Relaxed point defects in Li2PdF4 (P21/c)

Each is one defect in a periodic cell, named by the atoms that it adds and removes. Nearby atoms may have rearranged, and its site needn't be the most stable one. Unless it was free, the lattice is the bulk crystal's, which may come from another functional.

One interstitial H atom (F48HLi24Pd12, charge +1), loosely relaxed in r2SCAN+rVV10:
85
Lattice="-8.3176 0 6.119 0.5514 8.5012 5.9146 -0.5514 8.5012 -5.9146" pbc="T T T"
F -1.064 8.335 -4.065
Li -2.608 7.216 -3.238
Li -0.984 9.69 -2.768
F -1.141 6.123 -2.602
F -2.444 8.606 -1.858
F -5.375 8.578 -1.77
F -2.268 4.302 -1.005
F -2.289 12.846 -1.027
H -0.089 11.567 -0.913
F -0.607 10.689 -0.538
F -0.608 1.82 -0.284
Li -3.772 5.497 -0.302
Li -0.803 5.504 -0.284
Li -0.928 14.061 -0.304
F -3.532 10.395 -0.175
F -6.514 10.348 -0.137
Pd -0.024 8.503 -0.017
Pd -5.892 8.478 0.127
Pd -2.918 8.533 0.053
F -2.322 6.657 0.284
Li -2.126 2.979 0.401
F -5.266 6.615 0.367
Li -5.084 11.5 0.457
Li -2.224 11.618 0.465
F -3.654 4.211 1.149
F -0.699 4.156 1.089
F -0.681 12.688 1.108
F -3.667 12.723 1.162
F -0.495 8.463 1.876
F -6.418 8.368 2.024
F -3.423 8.44 1.954
F -4.81 2.391 2.74
F -1.857 2.378 2.663
Li -2.028 7.254 2.69
F -7.758 10.832 2.705
F -4.798 10.876 2.742
F -1.81 10.882 2.685
Li -4.989 7.24 2.796
Li -4.996 15.726 2.772
Li -7.96 7.222 2.852
Pd -4.171 4.26 3.05
Pd -1.237 4.251 2.974
Pd -1.204 12.755 3.016
Pd -7.131 12.683 3.061
Pd -4.175 12.745 3.067
Pd -7.106 4.284 3.19
Li -3.355 1.266 3.332
F -0.587 6.107 3.265
Li -6.295 9.72 3.344
F -3.535 6.129 3.364
Li -0.395 9.728 3.369
Li -3.332 9.774 3.362
F -6.53 14.533 3.435
F -3.552 14.609 3.392
F -6.501 6.15 3.498
F -1.911 8.585 4.08
F -7.871 8.597 4.202
F -4.908 8.622 4.163
F -4.676 4.299 4.951
F -7.738 12.563 4.994
F -4.715 12.775 4.965
F -7.633 4.307 5.072
Li -3.28 5.525 5.61
Li -6.219 5.52 5.743
F -3.037 10.374 5.723
Li -6.154 13.992 5.718
F -6.031 10.382 5.937
Pd -2.426 8.502 5.985
Pd -5.397 8.499 6.072
Pd -8.306 16.94 6.065
F -4.765 6.639 6.275
F -1.829 6.628 6.263
F -7.701 15.052 6.268
Li -7.481 2.946 6.449
Li -4.511 11.497 6.411
F -7.656 6.569 6.53
Li -7.353 11.335 6.957
F -6.015 4.181 7.114
F -6.073 12.738 7.183
F -2.935 8.413 7.886
F -5.869 8.391 7.975
Li -7.399 7.166 8.59
F -7.18 10.888 8.795
Li -5.733 9.73 9.394
F -7.245 8.545 10.09

One interstitial H atom (F48HLi24Pd12, charge -1, atomic moments summing to 2 μB), loosely relaxed in r2SCAN+rVV10:
85
Lattice="-8.3176 0 6.119 0.5514 8.5012 5.9146 -0.5514 8.5012 -5.9146" pbc="T T T"
F -1.022 8.461 -3.861
Li -2.556 7.258 -3.363
F -1.12 6.122 -2.62
Li -3.866 9.738 -2.52
Li -0.915 9.747 -2.528
F -2.436 8.559 -1.788
F -5.452 8.592 -1.719
F -2.303 4.417 -1.021
F -2.227 12.857 -0.991
F -0.647 2.071 -0.541
Li -3.795 5.534 -0.254
Li -0.838 5.54 -0.311
F -0.619 10.376 -0.31
F -3.606 10.391 -0.222
Li -0.809 14.048 -0.119
Pd -2.98 8.523 0.089
Li -2.155 2.981 0.213
Pd -5.94 8.528 0.173
Pd -8.759 8.589 0.26
F -5.299 6.66 0.445
F -2.345 6.655 0.404
Li -2.126 11.49 0.402
Li -5.107 11.513 0.481
F -2.317 14.956 0.638
F -0.736 4.175 1.083
F -0.661 12.613 1.115
F -3.667 4.17 1.154
F -3.664 12.623 1.191
F -0.527 8.472 1.879
F -3.551 8.478 1.963
F -6.427 8.469 2.067
Li -2.052 7.282 2.613
Li -7.965 7.211 2.727
Li -4.986 7.262 2.722
F -1.844 10.909 2.717
F -4.77 2.375 2.839
F -1.807 2.382 2.808
F -4.818 10.892 2.82
Li -4.946 15.789 2.786
F -7.738 10.899 2.915
Pd -1.205 4.265 3.003
Pd -1.206 12.766 3.005
Pd -7.1 4.273 3.118
Pd -4.153 4.251 3.065
Pd -7.128 12.779 3.145
Pd -4.18 12.757 3.093
F -0.605 6.148 3.197
F -3.544 6.131 3.282
F -6.463 6.139 3.398
F -3.546 14.616 3.392
F -6.512 14.656 3.384
Li -6.297 9.77 3.487
Li -3.317 9.82 3.488
Li -0.408 9.771 3.453
F -1.946 8.565 3.951
F -4.855 8.561 4.143
F -7.734 8.557 4.246
F -4.64 4.334 4.981
F -7.617 4.401 5.02
F -4.715 12.88 4.981
F -7.614 12.852 5.056
F -3.114 10.498 5.462
Li -6.175 5.519 5.721
Li -3.163 5.467 5.749
F -6.017 1.897 5.836
F -5.984 10.37 5.766
Li -6.228 14.024 5.83
Pd -2.524 8.436 5.951
Pd -5.344 8.501 6.038
H -0.93 8.512 5.958
Pd -8.302 8.509 6.121
F -4.713 6.632 6.291
Li -4.503 11.508 6.291
Li -7.567 3.06 6.384
F -7.677 6.641 6.425
Li -7.487 11.495 6.471
F -7.617 15.031 6.661
F -6.088 4.2 7.143
F -6.012 12.653 7.144
F -5.83 8.438 7.931
F -2.963 8.417 7.995
Li -7.415 7.294 8.736
F -7.184 10.917 8.727
Li -5.785 9.744 9.34
F -7.216 8.617 10.046

One interstitial H atom (F48HLi24Pd12, atomic moments summing to 1 μB), loosely relaxed in r2SCAN+rVV10:
85
Lattice="-8.3176 0 6.119 0.5514 8.5012 5.9146 -0.5514 8.5012 -5.9146" pbc="T T T"
F -0.992 8.499 -3.898
Li -2.578 7.26 -3.328
F -1.143 6.13 -2.676
Li -3.861 9.75 -2.494
Li -0.902 9.758 -2.504
F -2.433 8.543 -1.806
F -5.436 8.579 -1.727
F -2.279 4.412 -1.019
F -2.234 12.863 -0.999
F -0.609 2.035 -0.475
Li -0.836 5.545 -0.276
F -3.601 10.381 -0.252
F -0.623 10.376 -0.322
Li -3.793 5.537 -0.236
Li -0.823 14.031 -0.164
Pd -2.971 8.513 0.075
Pd -5.93 8.518 0.164
Li -2.14 2.999 0.256
Pd -8.774 8.584 0.255
F -2.342 6.653 0.413
Li -2.128 11.484 0.367
F -5.301 6.655 0.453
Li -5.098 11.5 0.46
F -2.356 14.998 0.565
F -0.729 4.168 1.093
F -0.685 12.618 1.111
F -3.665 4.167 1.158
F -3.666 12.626 1.181
F -0.533 8.487 1.898
F -3.533 8.486 1.954
F -6.429 8.474 2.061
Li -2.062 7.272 2.595
Li -4.992 7.267 2.713
F -4.762 2.379 2.843
F -1.796 2.387 2.823
Li -7.959 7.231 2.756
F -4.798 10.895 2.833
F -1.822 10.9 2.766
Li -4.975 15.784 2.769
F -7.721 10.903 2.933
Pd -1.203 4.264 3.005
Pd -1.207 12.765 3.005
Pd -7.112 4.274 3.128
Pd -4.158 4.253 3.062
Pd -7.125 12.781 3.147
Pd -4.169 12.762 3.082
F -0.616 6.143 3.186
F -3.559 6.127 3.274
F -6.483 6.137 3.381
Li -0.387 9.77 3.42
F -3.557 14.623 3.352
F -6.52 14.653 3.369
Li -6.29 9.764 3.497
Li -3.323 9.8 3.455
F -1.973 8.529 3.992
F -4.853 8.557 4.15
F -7.749 8.546 4.258
F -4.65 4.337 4.972
F -7.616 4.403 5.028
F -4.692 12.874 4.975
F -7.614 12.859 5.052
F -3.081 10.462 5.528
Li -6.184 5.53 5.748
Li -3.2 5.461 5.726
F -6.008 1.887 5.815
F -5.982 10.373 5.759
Li -6.219 14.023 5.82
Pd -2.504 8.45 5.96
Pd -5.353 8.505 6.042
H -0.925 8.516 5.959
Pd -8.315 8.514 6.137
F -4.722 6.641 6.312
Li -4.513 11.506 6.305
Li -7.531 3.066 6.399
Li -7.49 11.492 6.449
F -7.681 6.648 6.461
F -7.649 15.066 6.599
F -6.08 4.192 7.151
F -6.037 12.656 7.151
F -5.848 8.453 7.936
F -2.953 8.444 7.958
Li -7.422 7.281 8.705
F -7.174 10.912 8.772
Li -5.759 9.748 9.356
F -7.227 8.588 10.079
